Relaxed structures: Pm-3m RuAl(110) on P-6m2 WN(10-10)

2 cells of RuAl(110) on 3 of WN(10-10), with [001] along [0001]; the film is strained by +1.3% and −3.0% in the plane and +1.1% along its normal. The learned potential PET-MAD placed the film on the substrate, for up to three pairs of terminations. DFT then relaxed up to 6 Å on each side of the interface, with the rest of the substrate held and the rest of the film rigid, and the same atoms of each slab alone.

The interface (12 Al, 15 N, 12 Ru and 15 W atoms), relaxed in r2SCAN+rVV10:
54
Lattice="0 2.8878 0 -8.5346 0 0 0 0 36" pbc="T T F"
W -5.689 2.885 6.541
W -2.845 2.885 6.541
W 0 2.885 6.541
N -7.111 1.442 7.252
N -4.266 1.442 7.252
N -1.422 1.442 7.252
W -7.114 2.886 8.907
W -4.269 2.886 8.907
W -1.424 2.886 8.907
N -5.69 1.445 9.751
N -2.845 1.445 9.751
N 0 1.445 9.751
W -5.69 0 11.386
W -2.845 0 11.386
W 0 0 11.386
N -7.112 1.444 12.207
N -4.267 1.444 12.207
N -1.422 1.444 12.207
W -7.114 2.875 13.858
W -4.268 2.862 13.861
W -1.423 2.871 13.861
N -5.673 1.394 14.647
N -0.018 1.406 14.648
N -2.845 1.485 14.652
W -8.525 2.834 16.319
W -5.699 2.834 16.318
W -2.845 2.868 16.313
N -7.112 1.429 16.895
N -4.255 1.399 17.076
N -1.435 1.398 17.076
Ru -2.846 1.748 18.742
Ru -7.114 2.034 18.777
Al -4.991 0.483 19.067
Al -0.702 0.483 19.067
Al -2.847 0.436 21.024
Al -7.114 0.527 21.037
Ru -4.973 1.92 21.035
Ru -0.721 1.92 21.035
Ru -7.114 1.93 23.147
Ru -2.847 1.914 23.15
Al -4.981 0.476 23.168
Al -0.712 0.476 23.168
Al -7.115 0.476 25.27
Al -2.848 0.476 25.27
Ru -4.98 1.92 25.285
Ru -0.713 1.92 25.285
Al -4.98 0.476 27.399
Al -0.713 0.476 27.399
Ru -7.114 1.92 27.378
Ru -2.847 1.92 27.378
Al -7.115 0.477 29.486
Al -2.848 0.477 29.486
Ru -4.982 1.921 29.493
Ru -0.715 1.921 29.493

The strained slab of Pm-3m RuAl(110) alone (12 Al and 12 Ru atoms), relaxed in r2SCAN+rVV10:
24
Lattice="0 2.8878 0 -8.5346 0 0 0 0 24" pbc="T T F"
Al -4.983 0.424 6.681
Al -0.716 0.424 6.681
Ru -7.117 1.868 6.735
Ru -2.849 1.867 6.735
Al -7.117 0.424 8.842
Al -2.849 0.424 8.842
Ru -4.983 1.867 8.814
Ru -0.716 1.867 8.814
Al -4.984 0.424 10.928
Al -0.716 0.424 10.928
Ru -7.117 1.867 10.943
Ru -2.85 1.867 10.943
Al -7.119 0.423 13.052
Al -2.851 0.423 13.052
Ru -4.984 1.867 13.067
Ru -0.717 1.867 13.067
Al -4.984 0.423 15.181
Al -0.717 0.423 15.181
Ru -7.118 1.867 15.16
Ru -2.85 1.867 15.16
Al -7.119 0.425 17.268
Al -2.852 0.425 17.268
Ru -4.986 1.868 17.276
Ru -0.718 1.868 17.276
